Relaxed structures from a DFT study of a vacancy of N at the 180° domain wall on (21-30) in wurtzite AlN

They can include metastable forms and reference structures, such as a clean host or a free molecule. Learned potentials proposed many of the starting structures, and made any amorphous part.

The defect with the wall at one place (Al108N107, charge +3), relaxed in r2SCAN+rVV10:
215
Lattice="9.9454 0 0 0 8.2116 0 -0.0002 2.931 27.5021" pbc="T T T"
N 2.643 0.241 0.374
Al 4.557 0.25 0.377
N 7.616 0.241 0.375
Al 9.529 0.249 0.378
N 0.157 1.978 0.712
Al 2.071 1.968 0.712
N 5.13 1.978 0.711
Al 7.043 1.969 0.713
N 2.643 5.527 1.396
Al 4.562 5.527 1.396
N 7.616 5.527 1.397
Al 9.534 5.527 1.397
N 0.174 7.274 1.704
Al 2.058 7.27 1.69
N 5.146 7.274 1.704
Al 7.03 7.27 1.691
N 2.658 2.589 2.385
Al 4.547 2.586 2.37
N 7.631 2.589 2.386
Al 9.519 2.586 2.37
N 0.174 4.336 2.722
Al 2.063 4.342 2.704
N 5.146 4.337 2.722
Al 7.036 4.342 2.705
N 2.657 7.866 3.394
Al 4.551 7.867 3.383
N 7.629 7.866 3.396
Al 9.523 7.866 3.383
N 0.171 1.41 3.735
Al 2.067 1.409 3.719
N 5.144 1.41 3.735
Al 7.039 1.409 3.72
N 2.658 4.929 4.413
Al 4.553 4.928 4.395
N 7.631 4.929 4.415
Al 9.525 4.927 4.395
N 0.173 6.686 4.743
Al 2.069 6.687 4.721
N 5.145 6.686 4.744
Al 7.041 6.687 4.722
N 2.659 1.998 5.429
Al 4.554 1.997 5.404
N 7.632 1.998 5.431
Al 9.527 1.996 5.404
Al 2.068 3.754 5.736
Al 7.04 3.754 5.738
N 0.173 3.752 5.766
N 5.145 3.753 5.765
N 2.659 7.277 6.437
Al 4.554 7.277 6.408
N 7.631 7.276 6.44
Al 9.525 7.277 6.403
Al 2.068 0.818 6.747
Al 7.039 0.82 6.75
N 0.172 0.819 6.782
N 5.144 0.82 6.779
Al 4.554 4.342 7.426
Al 9.525 4.34 7.423
N 2.657 4.344 7.458
N 7.631 4.344 7.461
Al 2.067 6.101 7.747
N 0.172 6.1 7.782
N 5.142 6.101 7.788
Al 7.032 6.099 7.75
Al 4.55 1.411 8.435
Al 9.522 1.412 8.434
N 2.652 1.405 8.475
N 7.631 1.405 8.478
N 0.168 3.166 8.819
Al 2.062 3.157 8.756
N 5.145 3.164 8.809
Al 7.036 3.161 8.766
Al 4.549 6.697 9.44
Al 9.502 6.699 9.412
N 2.66 6.697 9.479
N 7.625 6.694 9.485
N 0.168 8.434 9.841
Al 2.065 8.447 9.797
N 5.137 8.444 9.824
Al 7.019 8.446 9.792
N 2.676 3.746 10.485
Al 4.56 3.757 10.465
N 7.628 3.759 10.506
Al 9.503 3.771 10.464
Al 2.132 5.476 10.74
N 0.176 5.51 10.78
N 5.11 5.514 10.809
Al 7.032 5.503 10.763
Al 9.475 9.092 11.436
N 2.636 9.044 11.511
Al 4.559 9.061 11.464
N 7.593 9.054 11.505
N 0.167 2.591 11.824
Al 2.117 2.577 11.773
N 5.11 2.584 11.841
Al 7.023 2.576 11.799
Al 0.379 6.411 12.306
Al 5.189 6.157 12.532
N 2.172 6.115 12.602
N 7.15 6.117 12.576
N 4.668 7.868 12.944
Al 7.682 7.859 12.939
Al 2.777 7.878 12.957
N 9.608 7.902 12.963
Al 0.357 2.847 13.59
Al 5.182 3.119 13.608
N 2.17 3.193 13.625
N 7.16 3.163 13.61
Al 2.784 4.939 13.932
N 4.732 4.937 13.935
Al 7.16 4.938 13.944
N 2.156 8.465 14.623
Al 5.254 8.45 14.627
N 7.142 8.453 14.623
Al 0.278 8.416 14.657
Al 2.773 1.997 15
N 4.647 1.991 14.965
Al 7.707 2 14.979
N 9.609 1.978 14.993
N 2.198 5.522 15.629
Al 5.197 5.543 15.719
N 7.122 5.528 15.657
Al 2.785 7.324 16.005
N 4.656 7.298 15.983
Al 7.704 7.289 16.004
N 9.612 7.285 15.998
Al 0.431 5.653 16.062
N 7.139 2.587 16.65
Al 0.281 2.581 16.704
N 2.165 2.582 16.658
Al 5.247 2.578 16.687
Al 2.784 4.311 17.049
N 4.654 4.337 17.004
Al 7.705 4.338 17.025
N 9.612 4.333 17.004
N 2.15 7.861 17.666
Al 5.245 7.874 17.715
N 7.139 7.867 17.672
Al 0.261 7.913 17.759
N 4.646 9.625 18.009
Al 7.712 9.629 18.046
N 9.611 9.645 18.021
Al 2.756 9.621 18.051
N 2.146 4.932 18.677
Al 5.243 4.933 18.735
N 7.137 4.931 18.686
Al 0.259 4.924 18.79
N 4.644 6.689 19.02
N 9.618 6.687 19.022
Al 2.752 6.689 19.06
Al 7.714 6.691 19.059
N 2.153 10.21 19.703
Al 5.231 10.211 19.74
N 7.125 10.21 19.705
Al 0.26 10.212 19.755
N 4.639 3.757 20.04
N 9.604 3.747 20.061
Al 2.748 3.752 20.077
Al 7.708 3.752 20.079
N 2.153 7.276 20.715
N 7.126 7.276 20.717
Al 0.26 7.278 20.762
Al 5.231 7.278 20.751
Al 2.745 9.033 21.088
N 4.638 9.034 21.055
Al 7.713 9.033 21.087
N 9.61 9.03 21.058
N 2.15 4.344 21.731
N 7.122 4.345 21.736
Al 0.256 4.342 21.779
Al 5.227 4.344 21.765
Al 2.744 6.101 22.097
N 4.637 6.101 22.068
Al 7.713 6.1 22.097
N 9.609 6.098 22.072
Al 0.254 9.62 22.78
N 2.15 9.622 22.75
Al 5.227 9.621 22.775
N 7.124 9.622 22.751
Al 2.744 3.167 23.105
N 4.636 3.168 23.084
Al 7.713 3.168 23.107
N 9.608 3.165 23.09
Al 0.256 6.688 23.785
N 2.151 6.687 23.763
Al 5.229 6.689 23.781
N 7.124 6.687 23.764
Al 2.744 8.442 24.116
N 4.638 8.443 24.101
Al 7.716 8.442 24.116
N 9.611 8.442 24.103
Al 0.259 3.753 24.8
N 2.148 3.76 24.776
Al 5.231 3.754 24.796
N 7.12 3.76 24.777
Al 2.748 5.511 25.131
N 4.636 5.508 25.112
Al 7.72 5.511 25.131
N 9.608 5.507 25.114
Al 0.264 9.038 25.811
N 2.148 9.034 25.793
Al 5.236 9.039 25.809
N 7.12 9.034 25.793
Al 2.733 10.781 26.104
N 4.651 10.781 26.101
Al 7.705 10.781 26.105
N 9.623 10.78 26.104
Al 0.25 6.128 26.79
N 2.164 6.118 26.787
Al 5.223 6.128 26.789
N 7.136 6.119 26.788
Al 2.737 7.847 27.123
Al 7.71 7.847 27.124
N 4.65 7.856 27.123
N 9.623 7.856 27.124

The defect with the wall at one place (Al108N107, charge +3), relaxed in r2SCAN+rVV10:
215
Lattice="9.9454 0 0 0 8.2116 0 -0.0002 2.931 27.5021" pbc="T T T"
N 2.645 0.241 0.376
Al 4.559 0.25 0.378
N 7.617 0.241 0.376
Al 9.531 0.249 0.378
N 0.159 1.978 0.712
Al 2.073 1.969 0.713
N 5.131 1.979 0.713
Al 7.045 1.969 0.713
N 2.645 5.528 1.397
Al 4.564 5.528 1.397
N 7.618 5.528 1.397
Al 9.537 5.527 1.397
N 0.176 7.274 1.706
Al 2.061 7.271 1.693
N 5.149 7.275 1.707
Al 7.033 7.27 1.694
N 2.661 2.589 2.387
Al 4.55 2.587 2.372
N 7.634 2.589 2.387
Al 9.523 2.586 2.371
N 0.177 4.337 2.723
Al 2.067 4.344 2.707
N 5.149 4.338 2.724
Al 7.039 4.343 2.707
N 2.661 7.866 3.399
Al 4.555 7.867 3.388
N 7.633 7.866 3.4
Al 9.528 7.867 3.385
N 0.175 1.41 3.736
Al 2.071 1.41 3.722
N 5.148 1.411 3.738
Al 7.043 1.41 3.722
N 2.663 4.931 4.415
Al 4.557 4.93 4.398
N 7.636 4.93 4.417
Al 9.53 4.929 4.396
N 0.178 6.687 4.746
Al 2.075 6.689 4.728
Al 7.046 6.688 4.728
N 5.15 6.688 4.751
N 2.664 1.999 5.433
Al 4.559 1.998 5.408
N 7.636 1.998 5.433
Al 9.532 1.997 5.405
Al 2.074 3.756 5.739
Al 7.045 3.755 5.74
N 0.178 3.752 5.766
N 5.151 3.755 5.768
N 2.665 7.278 6.448
Al 4.56 7.279 6.417
N 7.638 7.276 6.449
Al 9.533 7.279 6.406
N 0.178 0.821 6.784
Al 2.075 0.823 6.755
N 5.149 0.823 6.786
Al 7.043 0.821 6.753
Al 4.559 4.343 7.428
Al 9.53 4.339 7.423
N 2.665 4.346 7.458
N 7.637 4.344 7.463
N 0.183 6.096 7.782
Al 2.08 6.1 7.763
N 5.15 6.101 7.8
Al 7.042 6.098 7.76
Al 4.556 1.412 8.446
Al 9.529 1.416 8.437
N 2.659 1.415 8.484
N 7.635 1.407 8.481
N 0.175 3.172 8.817
Al 2.071 3.173 8.769
N 5.149 3.171 8.813
Al 7.039 3.163 8.768
Al 4.55 6.696 9.45
Al 9.531 6.705 9.404
N 2.655 6.689 9.502
N 7.643 6.686 9.506
N 0.172 8.444 9.834
Al 2.072 8.447 9.795
N 5.141 8.444 9.834
Al 7.03 8.445 9.79
N 2.667 3.779 10.495
Al 4.555 3.759 10.468
N 7.633 3.756 10.505
Al 9.513 3.761 10.463
N 0.178 5.511 10.84
Al 2.083 5.521 10.83
N 5.147 5.517 10.846
Al 7.015 5.492 10.782
N 2.655 9.033 11.534
Al 4.544 9.032 11.497
N 7.639 9.032 11.524
Al 9.512 9.07 11.468
N 0.179 2.588 11.821
Al 2.134 2.587 11.771
N 5.109 2.57 11.829
Al 7.035 2.571 11.794
Al 9.396 6.353 12.242
N 2.659 6.106 12.55
Al 4.554 6.166 12.468
N 7.619 6.096 12.564
N 0.151 7.887 12.867
Al 2.09 7.853 12.856
N 5.133 7.871 12.868
Al 7.029 7.9 12.862
Al 0.355 2.863 13.583
Al 5.198 3.093 13.596
N 2.173 3.198 13.626
N 7.152 3.173 13.593
N 4.843 4.935 13.937
Al 7.018 4.971 13.902
Al 2.811 4.915 13.963
N 2.154 8.464 14.637
N 7.156 8.468 14.639
Al 0.249 8.425 14.672
Al 5.232 8.456 14.66
Al 2.766 1.981 14.993
N 4.635 1.992 14.962
Al 7.706 2.014 14.961
N 9.604 1.988 14.981
N 2.189 5.518 15.62
N 7.113 5.537 15.64
Al 5.211 5.549 15.741
Al 0.417 5.646 16.043
Al 2.773 7.324 15.992
N 4.639 7.292 15.985
Al 7.702 7.289 15.99
N 9.604 7.279 15.993
N 7.134 2.593 16.639
Al 0.276 2.581 16.698
N 2.159 2.579 16.652
Al 5.243 2.58 16.684
N 4.644 4.337 17.004
Al 7.699 4.346 17.006
N 9.608 4.333 16.997
Al 2.775 4.306 17.05
N 2.144 7.856 17.661
Al 5.241 7.874 17.717
N 7.134 7.867 17.665
Al 0.256 7.909 17.754
Al 2.75 9.617 18.045
N 4.641 9.625 18.005
Al 7.706 9.631 18.034
N 9.605 9.643 18.013
N 2.14 4.93 18.675
Al 5.239 4.932 18.735
N 7.133 4.931 18.676
Al 0.252 4.924 18.783
N 4.64 6.688 19.019
N 9.612 6.686 19.019
Al 2.747 6.688 19.056
Al 7.709 6.691 19.052
Al 0.255 10.21 19.749
N 2.149 10.208 19.699
Al 5.227 10.21 19.736
N 7.121 10.21 19.698
N 4.635 3.756 20.038
Al 2.744 3.75 20.075
N 9.6 3.746 20.056
Al 7.704 3.752 20.07
N 2.149 7.274 20.712
Al 5.227 7.277 20.749
N 7.123 7.275 20.713
Al 0.256 7.277 20.758
Al 2.741 9.032 21.084
N 4.635 9.033 21.052
Al 7.709 9.033 21.081
N 9.607 9.03 21.055
N 2.147 4.343 21.73
N 7.119 4.344 21.731
Al 0.253 4.341 21.775
Al 5.225 4.343 21.762
Al 2.741 6.1 22.094
N 4.635 6.1 22.067
Al 7.71 6.1 22.093
N 9.607 6.098 22.069
N 2.148 9.621 22.748
N 7.122 9.621 22.747
Al 0.252 9.619 22.776
Al 5.225 9.621 22.773
Al 2.742 3.167 23.104
N 4.635 3.167 23.083
Al 7.712 3.167 23.103
N 9.607 3.165 23.088
Al 0.255 6.688 23.783
N 2.15 6.686 23.761
Al 5.227 6.688 23.78
N 7.123 6.686 23.762
Al 2.743 8.442 24.114
N 4.638 8.443 24.1
Al 7.715 8.442 24.113
N 9.61 8.442 24.102
Al 0.258 3.753 24.798
N 2.148 3.759 24.775
Al 5.231 3.754 24.795
N 7.12 3.759 24.776
Al 2.748 5.511 25.13
N 4.636 5.508 25.113
Al 7.719 5.51 25.13
N 9.608 5.507 25.113
Al 0.264 9.038 25.809
N 2.148 9.034 25.792
Al 5.236 9.038 25.808
N 7.121 9.034 25.792
Al 2.733 10.781 26.105
N 4.652 10.781 26.102
Al 7.705 10.781 26.105
N 9.624 10.78 26.104
Al 0.251 6.128 26.789
N 2.165 6.119 26.787
Al 5.224 6.128 26.789
N 7.138 6.119 26.787
Al 2.739 7.848 27.123
Al 7.711 7.848 27.123
N 4.652 7.856 27.124
N 9.624 7.856 27.124

The defect with the wall at one place (Al108N107, charge +3), relaxed in r2SCAN+rVV10:
215
Lattice="9.9454 0 0 0 8.2116 0 -0.0002 2.931 27.5021" pbc="T T T"
N 2.646 0.242 0.377
Al 4.559 0.25 0.379
N 7.618 0.242 0.377
Al 9.532 0.25 0.379
N 0.16 1.978 0.713
Al 2.074 1.97 0.715
N 5.132 1.979 0.714
Al 7.046 1.97 0.715
N 2.646 5.528 1.399
Al 4.565 5.528 1.399
N 7.619 5.528 1.399
Al 9.538 5.528 1.398
N 0.178 7.275 1.707
Al 2.062 7.272 1.695
N 5.15 7.276 1.709
Al 7.034 7.272 1.695
N 2.663 2.591 2.388
Al 4.551 2.588 2.374
N 7.636 2.591 2.389
Al 9.524 2.588 2.372
N 0.178 4.338 2.724
Al 2.068 4.345 2.71
N 5.151 4.339 2.727
Al 7.04 4.345 2.709
N 2.662 7.868 3.401
Al 4.557 7.869 3.389
N 7.635 7.868 3.401
Al 9.529 7.868 3.385
N 0.177 1.412 3.736
Al 2.073 1.411 3.724
N 5.149 1.413 3.74
Al 7.045 1.412 3.724
N 2.664 4.932 4.42
Al 4.559 4.931 4.401
N 7.637 4.932 4.419
Al 9.532 4.93 4.397
N 0.18 6.688 4.747
Al 2.077 6.69 4.73
Al 7.048 6.69 4.729
N 5.151 6.69 4.753
N 2.666 2.001 5.434
Al 4.561 2.001 5.409
N 7.639 2.001 5.434
Al 9.534 2 5.404
Al 2.077 3.757 5.745
Al 7.047 3.758 5.743
N 0.18 3.754 5.767
N 5.152 3.757 5.772
N 2.667 7.28 6.45
Al 4.562 7.282 6.417
N 7.641 7.279 6.45
Al 9.535 7.282 6.406
N 0.181 0.823 6.782
Al 2.078 0.826 6.756
N 5.152 0.825 6.787
Al 7.046 0.824 6.753
Al 4.56 4.347 7.433
Al 9.533 4.342 7.423
N 2.666 4.347 7.468
N 7.639 4.348 7.466
N 0.186 6.098 7.784
Al 2.083 6.103 7.768
N 5.152 6.106 7.801
Al 7.044 6.103 7.762
Al 4.559 1.416 8.444
Al 9.532 1.421 8.431
N 2.664 1.418 8.482
N 7.638 1.413 8.481
N 0.178 3.174 8.817
Al 2.077 3.174 8.786
N 5.149 3.173 8.82
Al 7.04 3.167 8.772
Al 4.551 6.702 9.449
Al 9.536 6.709 9.404
N 2.656 6.694 9.506
N 7.647 6.695 9.508
N 0.181 8.449 9.821
Al 2.083 8.458 9.799
N 5.146 8.453 9.836
Al 7.037 8.455 9.794
N 2.656 3.766 10.52
Al 4.547 3.761 10.471
N 7.633 3.759 10.507
Al 9.516 3.77 10.452
N 0.179 5.517 10.845
Al 2.088 5.519 10.832
N 5.144 5.519 10.838
Al 7.014 5.499 10.78
Al 4.543 9.042 11.494
N 7.654 9.049 11.533
N 2.653 9.056 11.533
Al 9.537 9.062 11.45
N 0.19 2.606 11.843
Al 7.021 2.587 11.812
Al 2.093 2.608 11.859
N 5.151 2.584 11.857
Al 9.379 6.359 12.244
N 2.673 6.126 12.547
Al 4.575 6.174 12.464
N 7.602 6.098 12.561
Al 2.097 7.871 12.848
N 0.156 7.888 12.858
N 5.132 7.883 12.86
Al 7.026 7.899 12.857
Al 9.428 2.879 13.459
Al 4.587 3.106 13.525
N 7.61 3.21 13.549
N 2.635 3.185 13.566
N 4.943 4.941 13.911
Al 6.974 4.928 13.883
Al 2.769 4.963 13.962
N 2.165 8.452 14.635
N 7.147 8.451 14.64
Al 0.27 8.439 14.662
Al 5.228 8.451 14.658
Al 2.748 1.966 15.004
N 4.671 1.973 14.987
Al 7.66 1.966 15.045
N 9.608 1.963 14.995
N 2.171 5.514 15.619
N 7.124 5.514 15.633
Al 5.231 5.539 15.737
Al 0.398 5.64 16.036
Al 2.773 7.319 15.994
N 4.639 7.276 15.98
Al 7.707 7.267 15.985
N 9.608 7.28 15.981
Al 0.273 2.577 16.685
N 2.154 2.577 16.654
Al 5.231 2.578 16.689
N 7.118 2.597 16.674
Al 2.769 4.302 17.047
N 4.636 4.337 16.999
Al 7.701 4.347 17.013
N 9.605 4.327 17.001
Al 0.253 7.906 17.748
N 2.142 7.853 17.66
Al 5.238 7.869 17.713
N 7.134 7.86 17.658
Al 2.746 9.613 18.048
N 4.636 9.619 18.011
N 9.604 9.641 18.011
Al 7.706 9.621 18.051
N 2.139 4.928 18.673
Al 5.234 4.93 18.733
N 7.129 4.929 18.68
Al 0.251 4.92 18.782
N 4.638 6.685 19.019
N 9.61 6.684 19.016
Al 2.745 6.686 19.056
Al 7.707 6.689 19.053
Al 0.253 10.208 19.747
N 2.147 10.206 19.7
Al 5.224 10.206 19.739
N 7.118 10.206 19.706
N 4.633 3.753 20.038
Al 2.742 3.748 20.074
N 9.598 3.744 20.057
Al 7.702 3.75 20.073
N 2.147 7.272 20.712
Al 5.225 7.275 20.749
N 7.122 7.274 20.714
Al 0.254 7.275 20.756
Al 2.739 9.03 21.086
N 4.633 9.03 21.056
Al 7.708 9.03 21.087
N 9.606 9.028 21.055
N 2.146 4.342 21.729
N 7.118 4.342 21.733
Al 0.251 4.34 21.775
Al 5.223 4.341 21.762
Al 2.74 6.098 22.094
N 4.634 6.098 22.068
Al 7.709 6.098 22.094
N 9.606 6.096 22.069
N 2.147 9.62 22.749
Al 0.251 9.618 22.777
Al 5.224 9.619 22.774
N 7.121 9.62 22.751
Al 2.74 3.166 23.104
N 4.634 3.166 23.084
Al 7.711 3.166 23.105
N 9.606 3.163 23.089
Al 0.254 6.687 23.782
N 2.149 6.685 23.762
Al 5.227 6.687 23.78
N 7.123 6.685 23.763
Al 2.742 8.441 24.115
N 4.637 8.442 24.102
Al 7.714 8.441 24.116
N 9.609 8.441 24.103
Al 0.258 3.752 24.799
N 2.148 3.759 24.776
Al 5.23 3.753 24.796
N 7.12 3.759 24.777
Al 2.747 5.51 25.13
N 4.636 5.508 25.114
Al 7.719 5.51 25.131
N 9.608 5.507 25.114
Al 0.264 9.037 25.81
N 2.148 9.033 25.794
Al 5.236 9.038 25.81
N 7.121 9.033 25.794
Al 2.733 10.781 26.106
N 4.652 10.781 26.104
Al 7.705 10.781 26.106
N 9.624 10.78 26.105
Al 0.251 6.128 26.79
N 2.166 6.119 26.788
Al 5.224 6.128 26.79
N 7.138 6.119 26.788
Al 2.739 7.848 27.125
Al 7.711 7.848 27.125
N 4.652 7.856 27.126
N 9.624 7.856 27.125

The defect with the wall at one place (Al108N107, charge +3), relaxed in r2SCAN+rVV10:
215
Lattice="9.9454 0 0 0 8.2116 0 -0.0002 2.931 27.5021" pbc="T T T"
N 2.645 0.241 0.377
N 7.618 0.242 0.377
Al 9.531 0.25 0.379
Al 4.559 0.25 0.379
N 0.159 1.979 0.714
Al 2.074 1.97 0.715
N 5.132 1.979 0.714
Al 7.046 1.97 0.715
N 2.645 5.528 1.4
Al 4.564 5.528 1.399
N 7.618 5.528 1.399
Al 9.537 5.528 1.398
N 0.176 7.275 1.707
Al 2.061 7.271 1.694
N 5.149 7.276 1.708
Al 7.033 7.271 1.694
N 2.661 2.59 2.389
Al 4.55 2.588 2.374
N 7.634 2.59 2.389
Al 9.523 2.587 2.372
N 0.177 4.338 2.725
Al 2.067 4.344 2.71
N 5.149 4.339 2.727
Al 7.039 4.344 2.709
N 2.66 7.867 3.401
Al 4.555 7.869 3.389
N 7.633 7.867 3.401
Al 9.527 7.868 3.385
N 0.174 1.411 3.738
Al 2.071 1.411 3.724
N 5.147 1.413 3.74
Al 7.043 1.411 3.724
N 2.662 4.931 4.42
Al 4.557 4.931 4.401
N 7.635 4.931 4.419
Al 9.53 4.93 4.398
N 0.177 6.688 4.747
Al 2.075 6.69 4.73
Al 7.045 6.689 4.729
N 5.149 6.689 4.752
N 2.663 2 5.435
Al 4.558 2 5.409
N 7.636 2 5.435
Al 9.531 1.999 5.405
Al 2.074 3.756 5.746
Al 7.044 3.757 5.743
N 0.177 3.754 5.769
N 5.149 3.757 5.772
N 2.664 7.28 6.449
Al 4.559 7.281 6.416
N 7.638 7.279 6.449
Al 9.532 7.282 6.406
N 0.177 0.823 6.784
Al 2.074 0.825 6.758
N 5.149 0.825 6.788
Al 7.043 0.824 6.755
Al 4.556 4.346 7.433
Al 9.53 4.341 7.426
N 2.662 4.346 7.469
N 7.636 4.347 7.467
N 0.182 6.098 7.782
Al 2.079 6.102 7.767
N 5.149 6.105 7.799
Al 7.041 6.103 7.761
Al 4.555 1.416 8.445
Al 9.527 1.421 8.433
N 2.66 1.416 8.484
N 7.634 1.412 8.484
N 0.173 3.174 8.823
Al 2.071 3.173 8.788
N 5.144 3.173 8.821
Al 7.036 3.167 8.772
Al 4.546 6.701 9.446
Al 9.532 6.708 9.402
N 2.653 6.693 9.504
N 7.644 6.694 9.505
N 0.176 8.449 9.826
Al 2.079 8.456 9.804
N 5.143 8.45 9.837
Al 7.035 8.453 9.799
N 2.649 3.766 10.523
Al 4.542 3.76 10.473
N 7.628 3.76 10.509
Al 9.513 3.769 10.463
N 0.176 5.52 10.841
Al 2.085 5.521 10.835
N 5.141 5.521 10.834
Al 7.01 5.501 10.778
N 2.64 9.049 11.538
Al 4.537 9.044 11.489
N 7.647 9.042 11.537
Al 9.535 9.07 11.451
Al 7.011 2.583 11.802
N 0.174 2.616 11.87
Al 2.087 2.606 11.86
N 5.14 2.586 11.856
Al 9.376 6.36 12.236
N 2.67 6.125 12.546
Al 4.575 6.172 12.458
N 7.597 6.1 12.558
N 0.17 7.883 12.882
Al 2.077 7.872 12.883
N 5.145 7.888 12.883
Al 7.014 7.909 12.897
Al 9.381 2.838 13.5
Al 4.576 3.082 13.548
N 2.674 3.167 13.576
N 7.596 3.196 13.567
N 4.935 4.94 13.906
Al 6.968 4.931 13.874
Al 2.794 4.959 13.959
Al 9.544 8.441 14.584
N 2.63 8.467 14.563
Al 4.552 8.47 14.566
N 7.641 8.471 14.561
N 0.161 1.994 14.908
Al 2.09 1.997 14.914
N 5.138 1.982 14.912
Al 7.028 1.969 14.945
N 2.174 5.504 15.611
N 7.125 5.513 15.624
Al 5.235 5.546 15.731
Al 0.405 5.632 16.027
Al 7.694 7.25 16.014
Al 2.759 7.296 16.026
N 4.652 7.268 15.998
N 9.63 7.265 16.011
Al 0.26 2.586 16.724
N 2.168 2.584 16.677
Al 5.228 2.588 16.72
N 7.149 2.594 16.68
Al 2.778 4.297 17.046
N 4.641 4.341 16.995
Al 7.708 4.338 17.005
N 9.606 4.332 17.003
Al 0.26 7.902 17.746
N 2.142 7.857 17.669
Al 5.24 7.87 17.705
N 7.13 7.865 17.661
Al 2.752 9.617 18.041
N 4.637 9.617 18.01
Al 7.713 9.625 18.039
N 9.604 9.632 18.016
N 2.144 4.932 18.671
Al 5.239 4.935 18.732
N 7.133 4.931 18.673
Al 0.255 4.926 18.783
N 4.642 6.689 19.019
N 9.613 6.687 19.021
Al 2.75 6.687 19.061
Al 7.71 6.689 19.055
N 2.151 10.205 19.7
Al 5.229 10.206 19.74
N 7.122 10.205 19.702
Al 0.258 10.207 19.751
N 4.637 3.754 20.034
Al 2.744 3.748 20.072
N 9.602 3.745 20.055
Al 7.704 3.75 20.068
N 2.15 7.274 20.715
Al 5.228 7.277 20.749
N 7.124 7.275 20.714
Al 0.256 7.276 20.759
Al 2.742 9.031 21.086
N 4.636 9.032 21.056
Al 7.711 9.032 21.084
N 9.608 9.029 21.058
N 2.148 4.342 21.728
N 7.12 4.342 21.73
Al 0.253 4.34 21.774
Al 5.226 4.342 21.761
Al 2.742 6.099 22.096
N 4.636 6.099 22.068
Al 7.711 6.098 22.094
N 9.608 6.096 22.07
Al 0.253 9.619 22.778
N 2.149 9.621 22.75
Al 5.226 9.62 22.775
N 7.123 9.62 22.751
Al 2.742 3.166 23.104
N 4.636 3.167 23.083
Al 7.712 3.167 23.103
N 9.608 3.164 23.089
Al 0.255 6.687 23.783
N 2.151 6.685 23.763
Al 5.228 6.687 23.78
N 7.124 6.685 23.763
Al 2.744 8.441 24.116
N 4.638 8.443 24.102
Al 7.716 8.441 24.116
N 9.611 8.441 24.104
Al 0.259 3.753 24.799
N 2.149 3.759 24.776
Al 5.231 3.754 24.795
N 7.121 3.759 24.776
Al 2.748 5.51 25.131
N 4.636 5.508 25.114
Al 7.72 5.51 25.131
N 9.609 5.507 25.115
Al 0.264 9.038 25.811
N 2.149 9.033 25.794
Al 5.237 9.038 25.81
N 7.121 9.033 25.794
Al 2.734 10.781 26.105
N 4.652 10.781 26.103
Al 7.706 10.781 26.106
N 9.625 10.78 26.105
Al 0.252 6.128 26.79
N 2.166 6.119 26.788
Al 5.224 6.128 26.79
N 7.138 6.119 26.788
Al 2.739 7.848 27.125
Al 7.711 7.848 27.125
N 4.652 7.857 27.126
N 9.624 7.856 27.126
